Relaxed structures from a DFT study of an adlayer of Cp on Ru(10-15)

They can include metastable forms and reference structures, such as a clean host or a free molecule. Learned potentials proposed many of the starting structures, and made any amorphous part.

A slab (C20H20Ru100), relaxed in rev-vdW-DF2 with the first 50 atoms held:
140
Lattice="14.2115 0 0 -6.4626 11.9131 0 0 0 25" pbc="T T F"
Ru 7.378 0.919 6
Ru 6.086 3.301 6
Ru 4.793 5.684 6
Ru 3.501 8.067 6
Ru 2.208 10.449 6
Ru 0.273 0.148 6.134
Ru -1.02 2.53 6.134
Ru -2.312 4.913 6.134
Ru -3.605 7.296 6.134
Ru -4.897 9.678 6.134
Ru 4.793 1.058 6.803
Ru 3.501 3.441 6.803
Ru 2.208 5.824 6.803
Ru 0.916 8.206 6.803
Ru -0.377 10.589 6.803
Ru 11.899 0.287 6.937
Ru 10.607 2.67 6.937
Ru 9.314 5.053 6.937
Ru 8.022 7.435 6.937
Ru 6.729 9.818 6.937
Ru 2.208 1.198 7.607
Ru 0.916 3.581 7.607
Ru -0.377 5.963 7.607
Ru -1.669 8.346 7.607
Ru -2.962 10.729 7.607
Ru 9.314 0.427 7.741
Ru 8.022 2.81 7.741
Ru 6.729 5.192 7.741
Ru 5.437 7.575 7.741
Ru 4.144 9.957 7.741
Ru -0.377 1.338 8.411
Ru -1.669 3.72 8.411
Ru -2.962 6.103 8.411
Ru -4.254 8.485 8.411
Ru -5.547 10.868 8.411
Ru 6.729 0.567 8.544
Ru 5.437 2.949 8.544
Ru 4.144 5.332 8.544
Ru 2.852 7.714 8.544
Ru 1.559 10.097 8.544
Ru 11.25 1.477 9.214
Ru 9.957 3.86 9.214
Ru 8.665 6.242 9.214
Ru 7.372 8.625 9.214
Ru 6.08 11.008 9.214
Ru 4.144 0.706 9.348
Ru 2.852 3.089 9.348
Ru 1.559 5.471 9.348
Ru 0.267 7.854 9.348
Ru -1.026 10.237 9.348
Ru 8.666 1.619 10.005
Ru 7.373 4.003 10.016
Ru 6.087 6.382 10
Ru 4.794 8.774 10.008
Ru 3.502 11.146 10.024
Ru 1.571 0.849 10.127
Ru 0.27 3.239 10.118
Ru -1.019 5.616 10.13
Ru -2.307 7.999 10.134
Ru -3.601 10.386 10.119
Ru 6.083 1.758 10.791
Ru 4.785 4.144 10.773
Ru 3.496 6.523 10.784
Ru 2.209 8.91 10.781
Ru 0.911 11.293 10.772
Ru 13.169 0.973 10.923
Ru 11.882 3.351 10.908
Ru 10.584 5.75 10.93
Ru 9.307 8.132 10.932
Ru 8.009 10.5 10.951
Ru 3.449 1.87 11.61
Ru 2.175 4.276 11.639
Ru 0.892 6.638 11.646
Ru -0.418 9.02 11.618
Ru -1.7 11.419 11.649
Ru 10.573 1.124 11.731
Ru 9.292 3.49 11.726
Ru 8.004 5.884 11.699
Ru 6.699 8.259 11.72
Ru 5.425 10.644 11.723
Ru 0.894 1.997 12.307
Ru -1.709 6.81 12.321
Ru -2.976 9.191 12.318
Ru -4.307 11.575 12.332
Ru -0.425 4.396 12.436
Ru 4.125 8.368 12.449
Ru 7.992 1.246 12.451
Ru 5.389 6.041 12.451
Ru 2.829 10.779 12.549
Ru 6.719 3.651 12.55
Ru 12.537 2.148 13.11
Ru 11.206 4.541 13.094
Ru 9.991 7.017 13.13
Ru 7.415 11.749 13.076
Ru 4.122 3.804 13.229
Ru 2.9 6.186 13.208
Ru 8.711 9.361 13.159
Ru 0.243 10.886 13.229
Ru 5.436 1.415 13.251
Ru 1.602 8.506 13.266
C 7.206 3.249 14.722
C -0.012 3.872 14.68
C 6.465 4.471 14.718
C -0.785 5.066 14.698
C 3.358 10.445 14.709
H 8.29 3.201 14.84
H 1.075 3.842 14.768
H 6.921 5.456 14.802
H -0.361 6.069 14.781
H 4.428 10.633 14.805
C 2.361 11.472 14.806
H 9.062 0.621 14.91
C -0.894 2.74 15.021
C -2.176 4.733 15.042
C 6.291 2.149 15.091
C 5.072 4.188 15.101
C 9.172 7.111 15.134
H 6.993 7.736 15.105
C -3.846 7.928 15.133
C 8.04 8.035 15.089
C 2.717 9.166 15.077
C -4.282 9.334 15.144
C 11.983 3.283 15.181
C 1.086 10.874 15.199
C 4.971 2.743 15.257
C 1.329 9.438 15.328
C 8.504 9.371 15.306
H -3.612 10.173 15.328
H 9.092 6.091 15.517
H -2.862 7.628 15.498
H 3.273 8.336 15.511
H -0.531 1.863 15.561
H -2.799 5.4 15.643
H 6.632 1.325 15.717
H 11.168 2.758 15.679
H 4.481 4.895 15.687
H 7.906 10.214 15.651
H 4.158 2.255 15.794
H 0.363 11.382 15.84
H 0.653 8.773 15.868

A slab (C20H20Ru100), relaxed in rev-vdW-DF2 with the first 50 atoms held:
140
Lattice="14.2115 0 0 -6.4626 11.9131 0 0 0 25" pbc="T T F"
Ru 7.378 0.919 6
Ru 6.086 3.301 6
Ru 4.793 5.684 6
Ru 3.501 8.067 6
Ru 2.208 10.449 6
Ru 0.273 0.148 6.134
Ru -1.02 2.53 6.134
Ru -2.312 4.913 6.134
Ru -3.605 7.296 6.134
Ru -4.897 9.678 6.134
Ru 4.793 1.058 6.803
Ru 3.501 3.441 6.803
Ru 2.208 5.824 6.803
Ru 0.916 8.206 6.803
Ru -0.377 10.589 6.803
Ru 11.899 0.287 6.937
Ru 10.607 2.67 6.937
Ru 9.314 5.053 6.937
Ru 8.022 7.435 6.937
Ru 6.729 9.818 6.937
Ru 2.208 1.198 7.607
Ru 0.916 3.581 7.607
Ru -0.377 5.963 7.607
Ru -1.669 8.346 7.607
Ru -2.962 10.729 7.607
Ru 9.314 0.427 7.741
Ru 8.022 2.81 7.741
Ru 6.729 5.192 7.741
Ru 5.437 7.575 7.741
Ru 4.144 9.957 7.741
Ru -0.377 1.338 8.411
Ru -1.669 3.72 8.411
Ru -2.962 6.103 8.411
Ru -4.254 8.485 8.411
Ru -5.547 10.868 8.411
Ru 6.729 0.567 8.544
Ru 5.437 2.949 8.544
Ru 4.144 5.332 8.544
Ru 2.852 7.714 8.544
Ru 1.559 10.097 8.544
Ru 11.25 1.477 9.214
Ru 9.957 3.86 9.214
Ru 8.665 6.242 9.214
Ru 7.372 8.625 9.214
Ru 6.08 11.008 9.214
Ru 4.144 0.706 9.348
Ru 2.852 3.089 9.348
Ru 1.559 5.471 9.348
Ru 0.267 7.854 9.348
Ru -1.026 10.237 9.348
Ru 8.666 1.617 10.018
Ru 7.378 4.002 10.005
Ru 6.084 6.389 10.024
Ru 4.797 8.765 10.02
Ru 3.5 11.153 10.004
Ru 1.569 0.845 10.117
Ru 0.278 3.234 10.135
Ru -1.015 5.613 10.134
Ru -2.31 7.998 10.118
Ru -3.602 10.379 10.126
Ru 6.084 1.76 10.778
Ru 4.791 4.144 10.783
Ru 3.482 6.515 10.812
Ru 2.207 8.901 10.773
Ru 0.915 11.289 10.775
Ru 13.187 0.987 10.927
Ru 11.884 3.361 10.947
Ru 10.602 5.749 10.929
Ru 9.302 8.117 10.952
Ru 8.001 10.519 10.952
Ru 3.475 1.878 11.632
Ru 2.184 4.271 11.62
Ru 0.893 6.651 11.63
Ru -0.403 9.032 11.637
Ru -1.718 11.406 11.606
Ru 10.585 1.126 11.695
Ru 9.296 3.494 11.699
Ru 7.992 5.874 11.725
Ru 6.703 8.26 11.734
Ru 5.406 10.648 11.724
Ru 0.917 2.029 12.315
Ru -0.418 4.4 12.331
Ru -1.68 6.807 12.317
Ru -3.007 9.191 12.328
Ru -4.273 11.526 12.33
Ru 6.666 3.66 12.456
Ru 5.417 6.016 12.466
Ru 4.109 8.418 12.461
Ru 2.823 10.736 12.454
Ru 8.01 1.258 12.554
Ru 12.611 2.154 13.132
Ru 11.279 4.631 13.134
Ru 8.716 9.354 13.083
Ru 5.431 1.416 13.242
Ru 4.201 3.757 13.23
Ru 10.013 6.974 13.158
Ru 1.594 8.603 13.197
Ru 0.266 10.914 13.23
Ru 7.427 11.738 13.157
Ru 2.875 6.205 13.434
C 8.507 0.651 14.735
C 7.856 1.922 14.736
H 9.583 0.514 14.827
H 8.375 2.874 14.842
H 1.094 4.264 14.89
H 5.157 11.036 15.017
C 5.941 11.793 15.028
C 12.165 1.323 15.088
C 6.441 1.727 15.105
C 10.432 4.708 15.122
C 3.279 4.765 15.143
C 1.853 5.017 15.088
H 8.26 5.35 15.064
C 9.309 5.643 15.066
C 1.067 11.527 15.109
C 0.253 0.877 15.184
C -0.75 1.956 15.17
C -2.577 5.508 15.15
C -2.998 6.92 15.16
C 6.247 0.291 15.255
H 3.731 3.761 15.333
C 1.628 6.398 15.346
C 9.785 6.972 15.3
C 7.323 11.532 15.3
H 1.312 1.031 15.386
H 11.23 1.753 15.45
C 3.914 6.033 15.444
H 0.654 6.883 15.399
H -2.326 7.755 15.357
H 10.337 3.692 15.509
H -1.612 5.186 15.544
H -0.559 2.935 15.612
H 4.98 6.183 15.596
C 2.901 7.027 15.564
H 9.193 7.82 15.642
H 7.753 10.589 15.64
H 5.904 2.464 15.707
H 1.354 10.658 15.707
H 3.066 8.071 15.822
H -1.068 11.765 15.773

A slab (C20H20Ru100), relaxed in rev-vdW-DF2 with the first 50 atoms held:
140
Lattice="14.2115 0 0 -6.4626 11.9131 0 0 0 25" pbc="T T F"
Ru 7.378 0.919 6
Ru 6.086 3.301 6
Ru 4.793 5.684 6
Ru 3.501 8.067 6
Ru 2.208 10.449 6
Ru 0.273 0.148 6.134
Ru -1.02 2.53 6.134
Ru -2.312 4.913 6.134
Ru -3.605 7.296 6.134
Ru -4.897 9.678 6.134
Ru 4.793 1.058 6.803
Ru 3.501 3.441 6.803
Ru 2.208 5.824 6.803
Ru 0.916 8.206 6.803
Ru -0.377 10.589 6.803
Ru 11.899 0.287 6.937
Ru 10.607 2.67 6.937
Ru 9.314 5.053 6.937
Ru 8.022 7.435 6.937
Ru 6.729 9.818 6.937
Ru 2.208 1.198 7.607
Ru 0.916 3.581 7.607
Ru -0.377 5.963 7.607
Ru -1.669 8.346 7.607
Ru -2.962 10.729 7.607
Ru 9.314 0.427 7.741
Ru 8.022 2.81 7.741
Ru 6.729 5.192 7.741
Ru 5.437 7.575 7.741
Ru 4.144 9.957 7.741
Ru -0.377 1.338 8.411
Ru -1.669 3.72 8.411
Ru -2.962 6.103 8.411
Ru -4.254 8.485 8.411
Ru -5.547 10.868 8.411
Ru 6.729 0.567 8.544
Ru 5.437 2.949 8.544
Ru 4.144 5.332 8.544
Ru 2.852 7.714 8.544
Ru 1.559 10.097 8.544
Ru 11.25 1.477 9.214
Ru 9.957 3.86 9.214
Ru 8.665 6.242 9.214
Ru 7.372 8.625 9.214
Ru 6.08 11.008 9.214
Ru 4.144 0.706 9.348
Ru 2.852 3.089 9.348
Ru 1.559 5.471 9.348
Ru 0.267 7.854 9.348
Ru -1.026 10.237 9.348
Ru 8.666 1.615 10.014
Ru 7.376 4.002 10.004
Ru 6.085 6.389 10.023
Ru 4.8 8.768 10.013
Ru 3.499 11.153 10.003
Ru 1.573 0.851 10.118
Ru 0.275 3.236 10.134
Ru -1.013 5.614 10.134
Ru -2.307 7.997 10.116
Ru -3.603 10.383 10.125
Ru 6.081 1.76 10.786
Ru 4.793 4.14 10.766
Ru 3.504 6.526 10.777
Ru 2.201 8.908 10.785
Ru 0.915 11.287 10.774
Ru 13.185 0.986 10.93
Ru 11.882 3.36 10.948
Ru 10.599 5.751 10.929
Ru 9.298 8.119 10.954
Ru 8.001 10.52 10.951
Ru 3.475 1.883 11.646
Ru 2.168 4.267 11.623
Ru 0.886 6.652 11.646
Ru -0.402 9.037 11.636
Ru -1.721 11.406 11.606
Ru 10.583 1.126 11.696
Ru 9.285 3.496 11.701
Ru 8.005 5.875 11.716
Ru 6.714 8.273 11.721
Ru 5.406 10.646 11.726
Ru 0.912 2.031 12.319
Ru -0.409 4.4 12.337
Ru -1.683 6.81 12.322
Ru -3.006 9.199 12.323
Ru -4.275 11.529 12.329
Ru 6.692 3.635 12.447
Ru 5.392 6.021 12.526
Ru 4.084 8.424 12.455
Ru 2.828 10.748 12.453
Ru 8.011 1.258 12.555
Ru 12.613 2.159 13.132
Ru 11.276 4.63 13.127
Ru 8.72 9.359 13.083
Ru 5.434 1.395 13.243
Ru 4.09 3.792 13.234
Ru 10.012 6.98 13.16
Ru 1.584 8.581 13.209
Ru 0.266 10.915 13.232
Ru 7.429 11.736 13.159
Ru 2.84 6.226 13.279
C 8.542 0.631 14.727
C 7.88 1.898 14.733
C 5.498 6.474 14.697
H 9.62 0.506 14.815
C 5.634 5.045 14.844
H 6.331 7.17 14.807
H 8.401 2.848 14.85
H 6.593 4.533 14.944
C 12.22 1.387 15.12
C 6.466 1.689 15.104
C -0.68 1.995 15.143
C 10.489 4.782 15.15
C -2.468 5.5 15.098
C 9.428 5.79 15.148
C 4.111 6.809 15.068
C -2.798 6.935 15.078
H 5.17 11.11 15.094
C 1.112 11.501 15.107
C 5.967 11.853 15.076
C 0.302 0.897 15.151
H -2.061 7.729 15.198
C 6.29 0.251 15.263
H 1.367 1.037 15.331
C 4.37 4.476 15.264
H 8.371 5.569 15.278
C 10.006 7.089 15.312
C 7.35 11.567 15.307
C 3.427 5.589 15.371
H 3.817 7.795 15.427
H 11.301 1.839 15.497
H -0.443 2.987 15.529
H -1.505 5.135 15.456
H 10.349 3.78 15.559
H 5.933 2.403 15.733
H 9.505 7.985 15.679
H 1.407 10.62 15.681
H 7.768 10.623 15.656
H -1.018 11.719 15.788
H 4.278 3.568 15.863
H 2.482 5.519 15.912

A slab (C25H25Ru100), relaxed in rev-vdW-DF2 with the first 50 atoms held:
150
Lattice="14.2115 0 0 -6.4626 11.9131 0 0 0 25" pbc="T T F"
Ru 7.378 0.919 6
Ru 6.086 3.301 6
Ru 4.793 5.684 6
Ru 3.501 8.067 6
Ru 2.208 10.449 6
Ru 0.273 0.148 6.134
Ru -1.02 2.53 6.134
Ru -2.312 4.913 6.134
Ru -3.605 7.296 6.134
Ru -4.897 9.678 6.134
Ru 4.793 1.058 6.803
Ru 3.501 3.441 6.803
Ru 2.208 5.824 6.803
Ru 0.916 8.206 6.803
Ru -0.377 10.589 6.803
Ru 11.899 0.287 6.937
Ru 10.607 2.67 6.937
Ru 9.314 5.053 6.937
Ru 8.022 7.435 6.937
Ru 6.729 9.818 6.937
Ru 2.208 1.198 7.607
Ru 0.916 3.581 7.607
Ru -0.377 5.963 7.607
Ru -1.669 8.346 7.607
Ru -2.962 10.729 7.607
Ru 9.314 0.427 7.741
Ru 8.022 2.81 7.741
Ru 6.729 5.192 7.741
Ru 5.437 7.575 7.741
Ru 4.144 9.957 7.741
Ru -0.377 1.338 8.411
Ru -1.669 3.72 8.411
Ru -2.962 6.103 8.411
Ru -4.254 8.485 8.411
Ru -5.547 10.868 8.411
Ru 6.729 0.567 8.544
Ru 5.437 2.949 8.544
Ru 4.144 5.332 8.544
Ru 2.852 7.714 8.544
Ru 1.559 10.097 8.544
Ru 11.25 1.477 9.214
Ru 9.957 3.86 9.214
Ru 8.665 6.242 9.214
Ru 7.372 8.625 9.214
Ru 6.08 11.008 9.214
Ru 4.144 0.706 9.348
Ru 2.852 3.089 9.348
Ru 1.559 5.471 9.348
Ru 0.267 7.854 9.348
Ru -1.026 10.237 9.348
Ru 8.687 1.615 10.007
Ru 7.377 4.005 10.016
Ru 6.082 6.388 10.012
Ru 4.791 8.772 10.034
Ru 3.507 11.152 10.009
Ru 1.561 0.841 10.118
Ru 0.289 3.232 10.136
Ru -1.021 5.621 10.116
Ru -2.306 7.998 10.126
Ru -3.597 10.378 10.124
Ru 6.083 1.766 10.781
Ru 4.785 4.141 10.768
Ru 3.5 6.527 10.764
Ru 2.202 8.882 10.779
Ru 0.885 11.278 10.774
Ru 11.888 3.356 10.936
Ru 10.599 5.759 10.913
Ru 9.29 8.117 10.919
Ru 7.971 10.535 10.928
Ru 13.173 0.966 10.968
Ru 3.47 1.863 11.609
Ru 2.186 4.257 11.63
Ru 0.87 6.65 11.61
Ru -0.41 9.027 11.649
Ru -1.687 11.426 11.631
Ru 9.287 3.519 11.7
Ru 7.992 5.88 11.719
Ru 10.566 1.138 11.817
Ru 6.69 8.251 11.757
Ru 5.416 10.634 11.761
Ru 0.887 2.056 12.334
Ru -0.379 4.387 12.317
Ru -3.003 9.175 12.317
Ru 7.947 1.237 12.432
Ru 5.392 6.02 12.45
Ru -1.674 6.756 12.39
Ru -4.27 11.542 12.361
Ru 6.711 3.647 12.543
Ru 2.746 10.736 12.473
Ru 4.06 8.331 12.552
Ru 12.674 2.293 13.105
Ru 11.252 4.583 13.103
Ru 10.018 6.952 13.122
Ru 8.622 9.277 13.075
Ru 4.131 3.725 13.22
Ru 0.27 10.946 13.207
Ru 5.494 1.381 13.275
Ru 2.811 6.11 13.262
Ru 1.52 8.559 13.303
Ru 7.455 11.792 13.281
C 4.161 11.748 13.798
C 10.462 1.254 14.095
H 3.275 11.121 14.214
H 9.478 1.683 14.319
C 5.491 11.325 14.309
H -2.628 10.09 14.513
C -3.655 10.483 14.517
C -3.92 11.888 14.504
H 3.313 0.741 14.574
C 7.294 3.285 14.684
C -1.715 6.492 14.664
H 5.618 10.326 14.711
C 11.642 1.715 14.827
H 8.367 3.447 14.778
C 6.345 4.356 14.752
H 6.644 5.403 14.845
C 3.964 8.321 14.825
C 1.162 0.179 14.946
H -0.732 6.914 14.878
C -2.948 7.247 14.938
C 12.529 0.573 14.968
C -2.021 5.087 14.996
C -4.837 9.774 15.004
C 6.603 2.04 15.079
C 3.874 6.879 15.071
H 4.888 8.831 15.102
C 5.041 3.823 15.164
C 2.642 8.878 15.181
C 8.352 10.781 15.216
C 5.228 2.382 15.329
H -1.256 4.376 15.309
C 10.788 4.986 15.28
H 4.752 6.294 15.325
C 10.214 6.325 15.267
H -2.907 8.283 15.255
H 0.869 1.1 15.45
C 2.523 6.546 15.411
C 1.762 7.787 15.451
H 7.118 1.204 15.555
H 11.583 2.483 15.6
H -4.79 8.874 15.616
H 2.489 9.885 15.565
H 10.293 4.138 15.754
H 4.362 4.376 15.817
H 9.272 6.575 15.758
H 13.161 0.511 15.853
H 4.546 1.769 15.919
H 2.185 5.613 15.865
H 0.784 7.881 15.925
H 7.502 10.584 15.868

A slab (C25H25Ru100), relaxed in rev-vdW-DF2 with the first 50 atoms held:
150
Lattice="14.2115 0 0 -6.4626 11.9131 0 0 0 25" pbc="T T F"
Ru 7.378 0.919 6
Ru 6.086 3.301 6
Ru 4.793 5.684 6
Ru 3.501 8.067 6
Ru 2.208 10.449 6
Ru 0.273 0.148 6.134
Ru -1.02 2.53 6.134
Ru -2.312 4.913 6.134
Ru -3.605 7.296 6.134
Ru -4.897 9.678 6.134
Ru 4.793 1.058 6.803
Ru 3.501 3.441 6.803
Ru 2.208 5.824 6.803
Ru 0.916 8.206 6.803
Ru -0.377 10.589 6.803
Ru 11.899 0.287 6.937
Ru 10.607 2.67 6.937
Ru 9.314 5.053 6.937
Ru 8.022 7.435 6.937
Ru 6.729 9.818 6.937
Ru 2.208 1.198 7.607
Ru 0.916 3.581 7.607
Ru -0.377 5.963 7.607
Ru -1.669 8.346 7.607
Ru -2.962 10.729 7.607
Ru 9.314 0.427 7.741
Ru 8.022 2.81 7.741
Ru 6.729 5.192 7.741
Ru 5.437 7.575 7.741
Ru 4.144 9.957 7.741
Ru -0.377 1.338 8.411
Ru -1.669 3.72 8.411
Ru -2.962 6.103 8.411
Ru -4.254 8.485 8.411
Ru -5.547 10.868 8.411
Ru 6.729 0.567 8.544
Ru 5.437 2.949 8.544
Ru 4.144 5.332 8.544
Ru 2.852 7.714 8.544
Ru 1.559 10.097 8.544
Ru 11.25 1.477 9.214
Ru 9.957 3.86 9.214
Ru 8.665 6.242 9.214
Ru 7.372 8.625 9.214
Ru 6.08 11.008 9.214
Ru 4.144 0.706 9.348
Ru 2.852 3.089 9.348
Ru 1.559 5.471 9.348
Ru 0.267 7.854 9.348
Ru -1.026 10.237 9.348
Ru 8.687 1.614 10.007
Ru 7.377 4.005 10.015
Ru 6.081 6.388 10.012
Ru 4.79 8.772 10.034
Ru 3.507 11.151 10.009
Ru 1.561 0.84 10.118
Ru 0.288 3.231 10.136
Ru -1.021 5.62 10.116
Ru -2.306 7.998 10.126
Ru -3.597 10.377 10.124
Ru 6.083 1.766 10.781
Ru 4.785 4.141 10.767
Ru 3.499 6.527 10.765
Ru 2.202 8.882 10.778
Ru 0.885 11.277 10.773
Ru 11.888 3.354 10.936
Ru 10.599 5.758 10.913
Ru 9.289 8.116 10.918
Ru 7.971 10.534 10.927
Ru 13.174 0.965 10.969
Ru 3.47 1.862 11.61
Ru 2.185 4.256 11.63
Ru 0.869 6.65 11.609
Ru -0.411 9.026 11.649
Ru -1.688 11.425 11.631
Ru 9.287 3.519 11.7
Ru 7.991 5.879 11.719
Ru 10.566 1.137 11.816
Ru 6.689 8.25 11.757
Ru 5.415 10.633 11.76
Ru 0.887 2.055 12.334
Ru -0.379 4.386 12.317
Ru -3.003 9.174 12.317
Ru 7.945 1.237 12.431
Ru 5.393 6.019 12.45
Ru -1.675 6.755 12.391
Ru -4.27 11.541 12.363
Ru 6.71 3.645 12.541
Ru 2.745 10.737 12.473
Ru 4.059 8.329 12.554
Ru 12.676 2.291 13.106
Ru 11.251 4.581 13.102
Ru 10.017 6.95 13.122
Ru 8.622 9.274 13.075
Ru 4.13 3.723 13.219
Ru 0.269 10.946 13.206
Ru 5.494 1.379 13.276
Ru 2.812 6.109 13.262
Ru 1.519 8.56 13.303
Ru 7.455 11.791 13.284
C 4.158 11.755 13.796
C 10.475 1.261 14.1
H 3.263 11.139 14.213
H 9.497 1.707 14.316
C 5.484 11.316 14.305
H -2.627 10.083 14.512
C -3.654 10.477 14.517
C -3.921 11.881 14.507
H 3.31 0.735 14.578
C 7.292 3.297 14.681
C -1.716 6.486 14.665
H 5.602 10.312 14.697
C 11.659 1.705 14.835
H 8.363 3.473 14.774
C 6.327 4.355 14.753
H 6.612 5.407 14.847
C 3.959 8.304 14.83
C 1.16 0.17 14.948
H -0.734 6.91 14.882
C -2.951 7.237 14.94
C 12.534 0.553 14.972
C -2.018 5.079 14.995
C -4.835 9.765 15.002
C 6.617 2.042 15.076
C 3.846 6.862 15.08
H 4.89 8.8 15.112
C 5.032 3.804 15.168
C 2.645 8.881 15.181
C 8.352 10.77 15.215
C 5.239 2.365 15.332
H -1.251 4.369 15.306
C 10.791 4.973 15.279
C 10.213 6.311 15.265
H -2.912 8.272 15.26
H 4.712 6.267 15.352
C 2.486 6.553 15.41
C 1.746 7.806 15.45
H 0.868 1.088 15.458
H 7.145 1.21 15.543
H 11.608 2.471 15.611
H -4.788 8.865 15.614
H 2.507 9.893 15.56
H 10.299 4.123 15.753
H 4.345 4.347 15.822
H 9.269 6.558 15.755
H 13.159 0.478 15.86
H 4.568 1.742 15.924
H 2.13 5.623 15.859
H 0.769 7.917 15.924
H 7.501 10.569 15.864

A slab (C25H25Ru100), relaxed in rev-vdW-DF2 with the first 50 atoms held:
150
Lattice="14.2115 0 0 -6.4626 11.9131 0 0 0 25" pbc="T T F"
Ru 7.378 0.919 6
Ru 6.086 3.301 6
Ru 4.793 5.684 6
Ru 3.501 8.067 6
Ru 2.208 10.449 6
Ru 0.273 0.148 6.134
Ru -1.02 2.53 6.134
Ru -2.312 4.913 6.134
Ru -3.605 7.296 6.134
Ru -4.897 9.678 6.134
Ru 4.793 1.058 6.803
Ru 3.501 3.441 6.803
Ru 2.208 5.824 6.803
Ru 0.916 8.206 6.803
Ru -0.377 10.589 6.803
Ru 11.899 0.287 6.937
Ru 10.607 2.67 6.937
Ru 9.314 5.053 6.937
Ru 8.022 7.435 6.937
Ru 6.729 9.818 6.937
Ru 2.208 1.198 7.607
Ru 0.916 3.581 7.607
Ru -0.377 5.963 7.607
Ru -1.669 8.346 7.607
Ru -2.962 10.729 7.607
Ru 9.314 0.427 7.741
Ru 8.022 2.81 7.741
Ru 6.729 5.192 7.741
Ru 5.437 7.575 7.741
Ru 4.144 9.957 7.741
Ru -0.377 1.338 8.411
Ru -1.669 3.72 8.411
Ru -2.962 6.103 8.411
Ru -4.254 8.485 8.411
Ru -5.547 10.868 8.411
Ru 6.729 0.567 8.544
Ru 5.437 2.949 8.544
Ru 4.144 5.332 8.544
Ru 2.852 7.714 8.544
Ru 1.559 10.097 8.544
Ru 11.25 1.477 9.214
Ru 9.957 3.86 9.214
Ru 8.665 6.242 9.214
Ru 7.372 8.625 9.214
Ru 6.08 11.008 9.214
Ru 4.144 0.706 9.348
Ru 2.852 3.089 9.348
Ru 1.559 5.471 9.348
Ru 0.267 7.854 9.348
Ru -1.026 10.237 9.348
Ru 8.685 1.621 10.009
Ru 7.372 4.004 10.021
Ru 6.089 6.388 10.021
Ru 4.806 8.785 10.046
Ru 3.53 11.157 10
Ru 1.563 0.851 10.111
Ru 0.274 3.238 10.146
Ru -1.016 5.609 10.122
Ru -2.306 8.005 10.123
Ru -3.606 10.377 10.123
Ru 6.083 1.768 10.79
Ru 4.788 4.152 10.764
Ru 3.502 6.517 10.783
Ru 2.191 8.88 10.765
Ru 0.904 11.28 10.769
Ru 10.596 5.741 10.934
Ru 9.292 8.121 10.95
Ru 7.982 10.512 10.946
Ru 13.169 0.962 10.963
Ru 11.874 3.362 10.955
Ru 3.471 1.868 11.594
Ru 2.175 4.264 11.634
Ru 0.878 6.639 11.608
Ru -0.398 9.023 11.645
Ru -1.689 11.421 11.619
Ru 9.293 3.512 11.694
Ru 7.989 5.887 11.719
Ru 10.537 1.14 11.833
Ru 6.716 8.253 11.75
Ru 5.375 10.622 11.883
Ru 0.891 2.049 12.323
Ru -0.42 4.408 12.339
Ru -1.685 6.803 12.303
Ru -2.984 9.157 12.307
Ru 7.973 1.238 12.439
Ru 2.76 10.757 12.423
Ru -4.244 11.57 12.396
Ru 5.378 6.037 12.469
Ru 4.097 8.344 12.469
Ru 6.694 3.626 12.562
Ru 12.618 2.201 13.087
Ru 8.741 9.356 13.142
Ru 4.114 3.74 13.221
Ru 11.296 4.632 13.153
Ru 10.028 6.974 13.159
Ru 0.261 10.931 13.201
Ru 7.398 11.75 13.182
Ru 5.459 1.365 13.252
Ru 2.825 6.15 13.286
Ru 1.551 8.525 13.321
C 10.169 0.902 14.087
C 4.847 10.742 14.107
C 3.478 11.348 14.26
H 9.394 1.582 14.476
H 5.018 9.74 14.522
C -3.597 11.222 14.535
C 2.073 0.488 14.596
C 11.563 1.184 14.556
H 2.465 1.504 14.62
H -2.505 11.208 14.579
C 5.796 11.778 14.618
C 7.142 3.182 14.729
H 8.22 3.261 14.844
C 6.235 4.295 14.799
H 6.532 5.342 14.896
C -4.441 10.078 14.929
C 0.728 0.142 15.036
C 6.4 1.964 15.11
C -2.415 5.529 15.135
C -2.951 6.905 15.122
H 2.869 11.042 15.128
C 4.913 3.81 15.196
C 10.669 4.632 15.23
C 9.486 5.454 15.212
C 1.716 6.252 15.201
H -0.342 7.177 15.176
C 0.731 7.332 15.167
C 8.449 10.601 15.194
C 5.03 2.36 15.32
H 8.472 5.093 15.312
C 9.837 6.827 15.311
H -2.347 7.791 15.315
H 11.693 1.855 15.427
H 1.459 5.215 15.425
H -1.399 5.287 15.446
C 3.013 6.864 15.363
C 2.782 8.309 15.41
C 1.381 8.569 15.489
H -4.014 9.248 15.488
H 6.88 1.125 15.618
H 10.687 3.61 15.606
H 6.218 11.546 15.605
H 0.165 0.825 15.674
H 9.161 7.599 15.669
H 3.555 9.032 15.654
H 4.293 1.75 15.844
H 4.238 4.393 15.825
H 3.896 6.414 15.817
H 7.696 10.073 15.779
H 0.909 9.48 15.855
